Relaxed surfaces of Mg4Hg3Sn (P4/mmm)

Miller indices refer to the conventional cell with roughly a = 3.5 Å, c = 14.3 Å. A slab's termination, or an adsorbate's site, needn't be the most stable one. Unless it was free, the lattice is the bulk crystal's, which may come from another functional.

A (104) slab with Hg14Sn2 beyond the crystal's formula (23 Hg, 12 Mg and 5 Sn atoms), relaxed in r2SCAN:
40
Lattice="3.4367 0 0 0 19.9342 0 0 0 24.5889" pbc="T T F"
Hg 0 18.847 6.065
Hg 0 13.983 6.412
Hg 0 9.024 6.619
Hg 0 3.847 6.835
Hg 1.718 1.279 7.136
Hg 1.718 16.505 7.162
Hg 1.718 11.549 7.331
Sn 1.718 6.44 7.612
Hg 1.718 18.92 9.538
Mg 0 1.432 9.616
Mg 0 16.396 9.59
Hg 1.718 13.938 9.739
Hg 1.718 9.079 9.815
Mg 0 11.506 9.822
Sn 1.718 4.032 9.976
Mg 0 6.669 10.162
Hg 1.718 16.46 12.018
Mg 0 18.947 11.998
Mg 0 14.039 12.243
Sn 1.718 1.672 12.294
Mg 0 9.24 12.346
Hg 1.718 11.639 12.294
Mg 0 4.332 12.591
Hg 1.718 6.819 12.571
Mg 0 16.61 14.427
Sn 1.718 19.246 14.613
Hg 1.718 9.341 14.85
Mg 0 11.772 14.767
Hg 1.718 14.2 14.774
Mg 0 1.913 14.972
Mg 0 6.883 14.999
Hg 1.718 4.359 15.051
Sn 1.718 16.838 16.977
Hg 1.718 11.729 17.258
Hg 1.718 6.774 17.427
Hg 1.718 2.066 17.452
Hg 0 19.431 17.753
Hg 0 14.255 17.97
Hg 0 9.295 18.177
Hg 0 4.432 18.524

A (104) slab with Hg12Mg2Sn2 beyond the crystal's formula (21 Hg, 14 Mg and 5 Sn atoms), relaxed in r2SCAN:
40
Lattice="3.4367 0 0 0 19.9342 0 0 0 24.5889" pbc="T T F"
Hg 0 18.639 6.321
Hg 0 9.014 6.669
Hg 0 3.753 6.836
Hg 1.718 1.145 7.103
Hg 1.718 16.213 7.106
Hg 1.718 11.486 7.199
Mg 0 13.854 7.443
Sn 1.718 6.414 7.511
Mg 0 1.394 9.594
Mg 0 16.465 9.629
Hg 1.718 18.885 9.554
Hg 1.718 9.115 9.671
Mg 0 11.517 9.833
Sn 1.718 4.013 9.949
Hg 1.718 13.984 9.924
Mg 0 6.687 10.076
Mg 0 18.926 12.025
Hg 1.718 16.452 12.083
Mg 0 9.228 12.196
Sn 1.718 1.672 12.294
Hg 1.718 11.639 12.294
Mg 0 14.05 12.393
Hg 1.718 6.826 12.506
Mg 0 4.352 12.564
Mg 0 16.592 14.512
Sn 1.718 19.266 14.64
Hg 1.718 9.294 14.665
Mg 0 11.761 14.756
Hg 1.718 14.164 14.918
Mg 0 1.951 14.995
Hg 1.718 4.394 15.035
Mg 0 6.814 14.96
Mg 0 9.424 17.146
Sn 1.718 16.865 17.078
Hg 1.718 11.792 17.39
Hg 1.718 2.199 17.486
Hg 1.718 7.065 17.483
Hg 0 19.526 17.753
Hg 0 14.265 17.92
Hg 0 4.64 18.268

A (104) slab with Hg7Sn beyond the crystal's formula (19 Hg, 16 Mg and 5 Sn atoms), relaxed in r2SCAN:
40
Lattice="3.4367 0 0 0 19.9342 0 0 0 24.5889" pbc="T T F"
Hg 0 8.924 6.659
Hg 0 3.494 6.846
Hg 1.718 0.985 6.863
Hg 1.718 16.224 7.22
Hg 1.718 11.47 7.27
Mg 0 18.592 7.259
Sn 1.718 6.106 7.404
Mg 0 13.874 7.441
Mg 0 1.415 9.603
Hg 1.718 9.214 9.671
Sn 1.718 3.999 9.816
Mg 0 11.612 9.845
Mg 0 16.474 9.79
Hg 1.718 18.939 9.75
Mg 0 6.756 9.929
Hg 1.718 14.06 9.928
Mg 0 9.21 12.196
Hg 1.718 16.479 12.225
Mg 0 18.925 12.197
Sn 1.718 1.672 12.294
Hg 1.718 11.639 12.294
Mg 0 4.353 12.391
Hg 1.718 6.799 12.364
Mg 0 14.068 12.393
Hg 1.718 9.219 14.661
Mg 0 11.666 14.744
Mg 0 16.522 14.659
Hg 1.718 4.339 14.839
Mg 0 6.805 14.799
Sn 1.718 19.28 14.773
Hg 1.718 14.064 14.918
Mg 0 1.929 14.986
Mg 0 9.405 17.148
Sn 1.718 17.173 17.185
Mg 0 4.687 17.33
Hg 1.718 11.809 17.319
Hg 1.718 7.054 17.369
Hg 1.718 2.359 17.726
Hg 0 19.785 17.743
Hg 0 14.355 17.93

A (104) slab with Hg3Mg2Sn3 beyond the crystal's formula (15 Hg, 18 Mg and 7 Sn atoms), relaxed in r2SCAN:
40
Lattice="3.4367 0 0 0 19.9342 0 0 0 24.5889" pbc="T T F"
Hg 1.718 15.745 6.761
Sn 0 18.369 6.95
Hg 1.718 1.205 7.112
Hg 1.718 11.055 7.248
Mg 0 13.445 7.164
Mg 0 3.524 7.352
Sn 1.718 6.068 7.593
Mg 0 8.703 7.596
Mg 0 16.314 9.377
Hg 1.718 13.91 9.641
Hg 1.718 18.793 9.569
Mg 0 1.272 9.658
Mg 0 11.484 9.841
Hg 1.718 9.096 10.018
Sn 1.718 3.952 10.051
Mg 0 6.641 10.227
Hg 1.718 16.431 11.884
Mg 0 18.883 11.961
Mg 0 14.032 12.114
Sn 1.718 1.672 12.294
Hg 1.718 11.639 12.294
Mg 0 9.246 12.475
Mg 0 4.396 12.627
Hg 1.718 6.847 12.705
Mg 0 16.638 14.362
Sn 1.718 19.326 14.538
Hg 1.718 14.182 14.571
Mg 0 11.794 14.748
Mg 0 2.072 14.931
Hg 1.718 9.368 14.947
Hg 1.718 4.485 15.02
Mg 0 6.965 15.212
Mg 0 14.575 16.993
Sn 1.718 17.21 16.996
Mg 0 19.755 17.237
Hg 1.718 12.224 17.34
Mg 0 9.833 17.425
Hg 1.718 2.139 17.477
Sn 0 4.909 17.639
Hg 1.718 7.533 17.828

A (104) slab with Hg5Mg2Sn beyond the crystal's formula (17 Hg, 18 Mg and 5 Sn atoms), relaxed in r2SCAN:
40
Lattice="3.4367 0 0 0 19.9342 0 0 0 24.5889" pbc="T T F"
Hg 1.718 0.794 6.707
Hg 0 3.342 6.983
Hg 1.718 16.007 7.013
Mg 0 18.377 7.045
Hg 1.718 11.155 7.252
Mg 0 13.61 7.28
Sn 1.718 6.073 7.576
Mg 0 8.761 7.566
Hg 1.718 18.888 9.539
Mg 0 1.372 9.553
Mg 0 16.37 9.592
Hg 1.718 13.953 9.726
Mg 0 11.52 9.841
Sn 1.718 3.951 9.974
Hg 1.718 9.11 9.978
Mg 0 6.645 10.162
Hg 1.718 16.499 12.008
Mg 0 18.931 12.005
Mg 0 14.073 12.158
Sn 1.718 1.672 12.294
Hg 1.718 11.639 12.294
Mg 0 9.205 12.431
Mg 0 4.348 12.584
Hg 1.718 6.779 12.581
Mg 0 16.633 14.427
Hg 1.718 14.169 14.61
Sn 1.718 19.327 14.614
Mg 0 11.759 14.748
Hg 1.718 9.326 14.863
Mg 0 1.972 15.036
Hg 1.718 4.39 15.05
Mg 0 6.908 14.996
Mg 0 14.518 17.023
Sn 1.718 17.206 17.013
Mg 0 9.668 17.309
Hg 1.718 12.124 17.337
Mg 0 4.901 17.544
Hg 0 0.002 17.605
Hg 1.718 7.272 17.576
Hg 1.718 2.551 17.882

A (104) slab with Hg6Mg2Sn8 beyond the crystal's formula (15 Hg, 14 Mg and 11 Sn atoms), relaxed in r2SCAN:
40
Lattice="3.4367 0 0 0 19.9342 0 0 0 24.5889" pbc="T T F"
Hg 1.718 15.797 6.679
Sn 0 18.261 6.787
Hg 1.718 0.843 7.148
Sn 0 3.416 7.224
Sn 0 8.843 7.317
Hg 1.718 11.368 7.254
Mg 0 13.637 7.287
Sn 1.718 6.128 7.549
Mg 0 16.366 9.419
Hg 1.718 18.78 9.589
Mg 0 1.285 9.653
Hg 1.718 14.014 9.765
Sn 1.718 3.974 9.903
Hg 1.718 9.124 9.938
Mg 0 11.55 9.872
Mg 0 6.687 10.155
Hg 1.718 16.467 11.968
Mg 0 18.894 12.019
Mg 0 14.053 12.227
Sn 1.718 1.672 12.294
Hg 1.718 11.639 12.294
Mg 0 9.225 12.361
Mg 0 4.385 12.57
Hg 1.718 6.812 12.621
Mg 0 16.592 14.433
Mg 0 11.729 14.717
Hg 1.718 14.154 14.65
Sn 1.718 19.304 14.686
Hg 1.718 9.264 14.824
Mg 0 2.059 14.936
Hg 1.718 4.499 15
Mg 0 6.912 15.169
Sn 1.718 17.15 17.04
Mg 0 9.641 17.302
Hg 1.718 11.911 17.335
Sn 0 14.435 17.272
Hg 1.718 2.502 17.441
Sn 0 19.862 17.365
Sn 0 5.017 17.802
Hg 1.718 7.481 17.909

A (104) slab with Hg6 beyond the crystal's formula (18 Hg, 16 Mg and 4 Sn atoms), relaxed in r2SCAN:
38
Lattice="3.4367 0 0 0 19.9342 0 0 0 26.9498" pbc="T T F"
Hg 1.718 0.504 6.914
Hg 1.718 17.31 7.283
Hg 1.718 11.737 7.369
Mg 0 1.601 9.317
Sn 1.718 4.164 9.549
Hg 1.718 9.169 9.581
Hg 1.718 14.215 9.64
Mg 0 6.747 9.776
Mg 0 16.639 9.827
Mg 0 11.684 9.867
Hg 1.718 19.146 9.923
Sn 1.718 1.678 12.044
Mg 0 4.373 12.173
Hg 1.718 6.845 12.216
Mg 0 9.238 12.23
Hg 1.718 11.657 12.237
Mg 0 14.076 12.262
Hg 1.718 16.484 12.285
Mg 0 18.94 12.373
Mg 0 1.969 14.577
Hg 1.718 4.424 14.664
Mg 0 6.833 14.688
Hg 1.718 9.252 14.713
Mg 0 11.67 14.72
Hg 1.718 14.064 14.734
Mg 0 16.535 14.777
Sn 1.718 19.231 14.906
Hg 1.718 1.762 17.027
Mg 0 4.27 17.123
Mg 0 9.224 17.083
Mg 0 14.161 17.174
Hg 1.718 6.693 17.31
Hg 1.718 11.74 17.368
Sn 1.718 16.745 17.401
Mg 0 19.308 17.633
Hg 1.718 9.171 19.58
Hg 1.718 3.598 19.667
Hg 1.718 0.47 20.036

A (104) slab (15 Hg, 20 Mg and 5 Sn atoms), relaxed in r2SCAN:
40
Lattice="3.4367 0 0 0 19.9342 0 0 0 24.5889" pbc="T T F"
Hg 1.718 1.158 7.045
Mg 0 3.571 7.219
Hg 1.718 11.268 7.214
Hg 1.718 16.167 7.177
Mg 0 18.623 7.237
Sn 1.718 6.185 7.34
Mg 0 13.732 7.348
Mg 0 8.858 7.41
Mg 0 1.241 9.652
Hg 1.718 18.777 9.699
Mg 0 11.524 9.828
Hg 1.718 13.953 9.806
Mg 0 16.349 9.764
Sn 1.718 3.887 9.875
Mg 0 6.625 9.938
Hg 1.718 9.115 9.864
Mg 0 18.886 12.135
Hg 1.718 16.464 12.223
Sn 1.718 1.672 12.294
Mg 0 9.221 12.329
Hg 1.718 11.639 12.294
Mg 0 14.058 12.26
Hg 1.718 6.815 12.366
Mg 0 4.393 12.454
Hg 1.718 14.163 14.725
Mg 0 16.653 14.651
Sn 1.718 19.392 14.714
Mg 0 6.929 14.825
Hg 1.718 9.326 14.783
Mg 0 11.754 14.76
Mg 0 2.103 14.937
Hg 1.718 4.502 14.89
Mg 0 9.547 17.241
Mg 0 14.42 17.179
Sn 1.718 17.094 17.249
Mg 0 4.655 17.352
Hg 1.718 7.111 17.412
Hg 1.718 12.01 17.375
Mg 0 19.707 17.37
Hg 1.718 2.186 17.544

A (104) slab with Hg8 beyond the crystal's formula (20 Hg, 16 Mg and 4 Sn atoms), relaxed in r2SCAN:
40
Lattice="3.4367 0 0 0 19.9342 0 0 0 31.5558" pbc="T T F"
Hg 1.718 7.16 8.734
Hg 1.718 13.147 9.268
Hg 1.718 10.077 9.523
Hg 1.718 4.313 9.732
Mg 0 14.377 11.59
Hg 1.718 2.003 11.87
Sn 1.718 16.944 11.86
Hg 1.718 7.078 11.95
Mg 0 9.514 12.094
Mg 0 19.541 12.092
Mg 0 4.556 12.201
Hg 1.718 11.984 12.226
Sn 1.718 14.512 14.325
Mg 0 2.124 14.489
Mg 0 6.955 14.535
Mg 0 17.194 14.492
Hg 1.718 19.652 14.546
Hg 1.718 4.538 14.594
Hg 1.718 9.376 14.578
Mg 0 11.833 14.678
Mg 0 14.789 16.878
Hg 1.718 2.15 16.962
Hg 1.718 6.971 17.01
Hg 1.718 17.247 16.978
Mg 0 19.668 17.02
Mg 0 4.565 17.066
Mg 0 9.429 17.064
Sn 1.718 12.111 17.231
Hg 1.718 14.639 19.329
Mg 0 2.132 19.355
Mg 0 7.082 19.464
Mg 0 17.109 19.461
Hg 1.718 19.544 19.606
Hg 1.718 4.685 19.685
Sn 1.718 9.679 19.696
Mg 0 12.246 19.966
Hg 1.718 2.375 21.824
Hg 1.718 16.546 22.033
Hg 1.718 13.476 22.288
Hg 1.718 19.463 22.821

A (104) slab with Hg7Sn beyond the crystal's formula (19 Hg, 16 Mg and 5 Sn atoms), relaxed in r2SCAN:
40
Lattice="3.4367 0 0 0 19.9342 0 0 0 24.5889" pbc="T T F"
Hg 1.718 0.684 6.691
Hg 0 13.413 6.794
Hg 1.718 15.912 6.941
Hg 0 3.238 7.012
Mg 0 18.276 7.043
Hg 1.718 10.913 7.098
Sn 1.718 5.967 7.574
Mg 0 8.609 7.629
Hg 1.718 18.867 9.516
Mg 0 1.346 9.551
Hg 1.718 13.919 9.645
Mg 0 16.327 9.579
Mg 0 11.526 9.768
Sn 1.718 3.924 9.99
Hg 1.718 9.097 10.032
Mg 0 6.61 10.178
Hg 1.718 16.509 11.997
Mg 0 18.945 11.987
Mg 0 14.066 12.097
Sn 1.718 1.672 12.294
Hg 1.718 11.639 12.294
Mg 0 9.213 12.492
Mg 0 4.333 12.602
Hg 1.718 6.769 12.592
Mg 0 16.668 14.411
Hg 1.718 14.181 14.557
Sn 1.718 19.355 14.599
Mg 0 11.753 14.821
Hg 1.718 9.36 14.944
Mg 0 1.998 15.038
Mg 0 6.951 15.009
Hg 1.718 4.412 15.072
Mg 0 14.669 16.96
Sn 1.718 17.311 17.015
Mg 0 5.002 17.546
Hg 1.718 12.365 17.491
Hg 0 0.106 17.577
Hg 1.718 7.366 17.648
Hg 0 9.866 17.795
Hg 1.718 2.66 17.898

A (104) slab with Hg8Mg8 beyond the crystal's formula (32 Hg, 40 Mg and 8 Sn atoms), relaxed in r2SCAN:
80
Lattice="3.4367 0 0 0 39.8684 0 0 0 24.5889" pbc="T T F"
Hg 1.718 1.413 7.02
Hg 1.718 21.169 7.121
Hg 1.718 36.286 7.12
Mg 0 3.894 7.241
Hg 1.718 11.281 7.219
Hg 1.718 16.196 7.21
Hg 1.718 31.368 7.171
Mg 0 38.772 7.236
Hg 1.718 6.371 7.324
Mg 0 18.669 7.286
Mg 0 23.608 7.271
Sn 1.718 26.244 7.334
Mg 0 33.844 7.295
Mg 0 8.839 7.434
Mg 0 13.753 7.388
Mg 0 28.922 7.399
Mg 0 1.372 9.652
Hg 1.718 18.732 9.725
Mg 0 21.158 9.689
Mg 0 36.408 9.711
Hg 1.718 38.839 9.667
Hg 1.718 13.868 9.84
Mg 0 16.293 9.795
Hg 1.718 29.146 9.836
Mg 0 31.563 9.784
Hg 1.718 33.999 9.756
Sn 1.718 3.966 9.864
Hg 1.718 9.013 9.908
Mg 0 11.443 9.872
Sn 1.718 23.834 9.899
Mg 0 26.623 9.914
Mg 0 6.569 9.969
Mg 0 18.86 12.142
Mg 0 38.897 12.106
Hg 1.718 31.639 12.248
Mg 0 34.063 12.206
Hg 1.718 36.473 12.169
Sn 1.718 1.672 12.294
Hg 1.718 11.574 12.341
Mg 0 14.009 12.297
Hg 1.718 16.425 12.254
Sn 1.718 21.606 12.294
Hg 1.718 26.788 12.335
Mg 0 29.204 12.292
Hg 1.718 6.74 12.42
Mg 0 9.15 12.383
Mg 0 24.353 12.447
Mg 0 4.316 12.483
Mg 0 36.644 14.62
Mg 0 16.59 14.675
Sn 1.718 19.379 14.69
Hg 1.718 29.345 14.749
Mg 0 31.77 14.717
Hg 1.718 34.2 14.681
Sn 1.718 39.246 14.725
Hg 1.718 9.214 14.833
Mg 0 11.65 14.805
Hg 1.718 14.067 14.752
Mg 0 26.919 14.794
Mg 0 1.973 14.937
Hg 1.718 4.374 14.922
Mg 0 6.805 14.878
Mg 0 22.055 14.9
Hg 1.718 24.481 14.864
Mg 0 14.29 17.19
Mg 0 29.46 17.201
Mg 0 34.374 17.154
Mg 0 9.369 17.294
Sn 1.718 16.968 17.255
Mg 0 19.605 17.318
Mg 0 24.543 17.303
Hg 1.718 36.842 17.265
Mg 0 39.319 17.348
Mg 0 4.441 17.353
Hg 1.718 11.845 17.418
Hg 1.718 27.016 17.379
Hg 1.718 31.931 17.369
Hg 1.718 6.927 17.469
Hg 1.718 22.043 17.467
Hg 1.718 1.931 17.569

A (104) slab with Hg8Mg8 beyond the crystal's formula (17 Hg, 20 Mg and 3 Sn atoms), relaxed in r2SCAN:
40
Lattice="3.4367 0 0 0 19.9342 0 0 0 24.5889" pbc="T T F"
Hg 1.718 1.447 7.092
Hg 1.718 11.392 7.203
Hg 1.718 16.345 7.185
Mg 0 3.934 7.261
Hg 1.718 6.419 7.306
Mg 0 13.885 7.337
Mg 0 18.842 7.263
Mg 0 8.915 7.428
Mg 0 1.363 9.679
Hg 1.718 18.867 9.678
Mg 0 11.524 9.835
Hg 1.718 13.963 9.783
Mg 0 16.414 9.761
Sn 1.718 4 9.886
Mg 0 6.621 9.932
Hg 1.718 9.082 9.881
Mg 0 18.935 12.109
Mg 0 14.07 12.237
Hg 1.718 16.489 12.215
Sn 1.718 1.672 12.294
Hg 1.718 11.639 12.294
Hg 1.718 6.79 12.374
Mg 0 9.208 12.351
Mg 0 4.344 12.48
Hg 1.718 14.196 14.708
Mg 0 16.657 14.657
Sn 1.718 19.279 14.703
Mg 0 6.865 14.827
Hg 1.718 9.316 14.806
Mg 0 11.754 14.754
Mg 0 1.981 14.91
Hg 1.718 4.411 14.911
Mg 0 14.364 17.161
Mg 0 4.436 17.326
Mg 0 9.393 17.252
Hg 1.718 16.86 17.283
Mg 0 19.344 17.328
Hg 1.718 6.934 17.404
Hg 1.718 11.886 17.386
Hg 1.718 1.898 17.496

A (104) slab with Hg3Sn5 beyond the crystal's formula (15 Hg, 16 Mg and 9 Sn atoms), relaxed in r2SCAN:
40
Lattice="3.4367 0 0 0 19.9342 0 0 0 24.5889" pbc="T T F"
Hg 1.718 15.892 6.782
Hg 1.718 1.152 7.119
Sn 0 18.442 7.102
Mg 0 3.417 7.245
Hg 1.718 11.36 7.238
Mg 0 13.678 7.279
Sn 0 8.741 7.364
Sn 1.718 5.926 7.458
Mg 0 16.376 9.578
Mg 0 1.278 9.691
Hg 1.718 18.804 9.73
Hg 1.718 14.018 9.766
Sn 1.718 3.962 9.933
Hg 1.718 9.192 9.914
Mg 0 11.592 9.868
Mg 0 6.701 9.991
Hg 1.718 16.445 12.127
Mg 0 18.888 12.111
Sn 1.718 1.672 12.294
Mg 0 9.234 12.338
Hg 1.718 11.639 12.294
Mg 0 14.045 12.251
Mg 0 4.391 12.478
Hg 1.718 6.833 12.462
Mg 0 16.577 14.598
Mg 0 11.686 14.721
Hg 1.718 14.086 14.675
Sn 1.718 19.316 14.656
Hg 1.718 9.26 14.823
Mg 0 2.067 14.898
Hg 1.718 4.474 14.859
Mg 0 6.903 15.011
Sn 1.718 17.352 17.131
Sn 0 14.538 17.225
Mg 0 9.601 17.31
Mg 0 19.862 17.344
Hg 1.718 11.919 17.35
Hg 1.718 2.193 17.47
Sn 0 4.837 17.487
Hg 1.718 7.387 17.807

A (104) slab with Mg8Sn8 beyond the crystal's formula (9 Hg, 20 Mg and 11 Sn atoms), relaxed in r2SCAN:
40
Lattice="3.4367 0 0 0 19.9342 0 0 0 24.5889" pbc="T T F"
Sn 1.718 1.8 7.071
Sn 1.718 11.754 7.13
Mg 0 19.232 7.134
Sn 1.718 6.779 7.167
Sn 1.718 16.721 7.174
Mg 0 4.288 7.389
Mg 0 9.265 7.373
Mg 0 14.209 7.462
Hg 1.718 18.911 9.594
Mg 0 1.419 9.652
Mg 0 6.723 9.793
Hg 1.718 9.151 9.826
Mg 0 11.582 9.816
Mg 0 16.446 9.839
Hg 1.718 14.022 9.911
Sn 1.718 4.059 10.029
Mg 0 18.967 11.989
Mg 0 9.198 12.245
Sn 1.718 1.672 12.294
Hg 1.718 6.72 12.259
Hg 1.718 11.639 12.294
Mg 0 14.081 12.344
Hg 1.718 16.559 12.33
Mg 0 4.311 12.6
Sn 1.718 19.22 14.559
Hg 1.718 9.257 14.678
Mg 0 6.832 14.75
Mg 0 11.696 14.773
Hg 1.718 14.127 14.763
Mg 0 16.556 14.795
Mg 0 1.925 14.937
Hg 1.718 4.368 14.995
Mg 0 9.069 17.127
Mg 0 14.014 17.215
Mg 0 18.991 17.2
Sn 1.718 6.557 17.415
Sn 1.718 16.499 17.422
Sn 1.718 1.544 17.518
Mg 0 4.047 17.455
Sn 1.718 11.525 17.459
